Relaxed surfaces of TiRu (Pm-3m)

Miller indices refer to the conventional cell with roughly a = 3.1 Å. A slab's termination, or an adsorbate's site, needn't be the most stable one. Unless it was free, the lattice is the bulk crystal's, which may come from another functional.

A (110) slab (4 Ru and 4 Ti atoms), relaxed in RPBE:
8
Lattice="3.1011 0 0 0 4.3856 0 0 0 21.2784" pbc="T T F"
Ti 0 2.193 7.363
Ru 1.551 0 7.482
Ti 0 0 9.512
Ru 1.551 2.193 9.543
Ru 1.551 0 11.735
Ti 0 2.193 11.766
Ru 1.551 2.193 13.797
Ti 0 0 13.916

A (110) slab with H added as an adsorbate (1 H, 8 Ru and 8 Ti atoms), relaxed in RPBE with the first 8 atoms held:
17
Lattice="3.1011 4.3856 0 -3.1011 4.3856 0 0 0 21.2784" pbc="T T F"
Ti 0 2.193 6.113
Ti 0 6.578 6.113
Ru -1.551 4.386 6.232
Ru 1.551 4.386 6.232
Ti 0 0 8.262
Ru -1.551 2.193 8.293
Ru 1.551 2.193 8.293
Ti 0 4.386 8.262
Ti -0.003 2.19 10.514
Ru -1.551 4.396 10.494
Ru 1.551 4.373 10.488
Ti 0.003 6.576 10.514
Ru 1.551 6.551 12.524
Ru -1.551 6.52 12.569
Ti 0.001 0.014 12.694
Ti -0.001 4.4 12.694
H 1.551 3.443 13.769

A (110) slab with H added as an adsorbate (1 H, 8 Ru and 8 Ti atoms), relaxed in RPBE with the first 8 atoms held:
17
Lattice="3.1011 4.3856 0 -3.1011 4.3856 0 0 0 21.2784" pbc="T T F"
Ti 0 2.193 6.113
Ti 0 6.578 6.113
Ru -1.551 4.386 6.232
Ru 1.551 4.386 6.232
Ti 0 0 8.262
Ru -1.551 2.193 8.293
Ru 1.551 2.193 8.293
Ti 0 4.386 8.262
Ti 0 2.198 10.529
Ru -1.552 4.387 10.497
Ru 1.552 4.387 10.497
Ti 0 6.579 10.468
Ru -1.524 2.212 12.577
Ru 1.524 2.212 12.577
Ti 0 4.468 12.704
Ti 0 8.688 12.692
H 0 1.858 13.62

A (110) slab with H added as an adsorbate (1 H, 8 Ru and 8 Ti atoms), relaxed in RPBE with the first 8 atoms held:
17
Lattice="3.1011 4.3856 0 -3.1011 4.3856 0 0 0 21.2784" pbc="T T F"
Ti 0 2.193 6.113
Ti 0 6.578 6.113
Ru -1.551 4.386 6.232
Ru 1.551 4.386 6.232
Ti 0 0 8.262
Ru -1.551 2.193 8.293
Ru 1.551 2.193 8.293
Ti 0 4.386 8.262
Ti -0.023 2.193 10.503
Ru -1.551 4.417 10.5
Ru 1.551 4.355 10.5
Ti 0.023 6.578 10.503
Ru -1.551 2.193 12.514
Ru 1.551 2.193 12.611
Ti 0 0 12.704
Ti 0 4.386 12.704
H 1.551 2.193 14.281

A (110) slab with OH added as an adsorbate (1 H, 1 O, 8 Ru and 8 Ti atoms), relaxed in RPBE with the first 8 atoms held:
18
Lattice="3.1011 4.3856 0 -3.1011 4.3856 0 0 0 21.2784" pbc="T T F"
Ti 0 2.193 6.113
Ti 0 6.578 6.113
Ru -1.551 4.386 6.232
Ru 1.551 4.386 6.232
Ti 0 0 8.262
Ru -1.551 2.193 8.293
Ru 1.551 2.193 8.293
Ti 0 4.386 8.262
Ti 0 2.193 10.511
Ru -1.552 4.396 10.513
Ru 1.549 4.37 10.454
Ti -0.003 6.579 10.511
Ru 1.548 6.428 12.502
Ru 1.548 2.358 12.577
Ti 0.045 4.391 12.732
Ti 3.051 4.391 12.733
O -1.553 4.893 14.009
H -1.552 5.056 14.965

A (110) slab with OH added as an adsorbate (1 H, 1 O, 8 Ru and 8 Ti atoms), relaxed in RPBE with the first 8 atoms held:
18
Lattice="3.1011 4.3856 0 -3.1011 4.3856 0 0 0 21.2784" pbc="T T F"
Ti 0 2.193 6.113
Ti 0 6.578 6.113
Ru -1.551 4.386 6.232
Ru 1.551 4.386 6.232
Ti 0 0 8.262
Ru -1.551 2.193 8.293
Ru 1.551 2.193 8.293
Ti 0 4.386 8.262
Ru 1.55 4.386 10.449
Ti 0 2.193 10.508
Ru -1.551 4.386 10.514
Ti 0 6.578 10.508
Ru 1.55 2.356 12.54
Ru 1.55 6.415 12.54
Ti 0.06 4.386 12.731
Ti 3.04 4.386 12.731
O -1.551 4.386 14.042
H -1.551 4.386 15.012
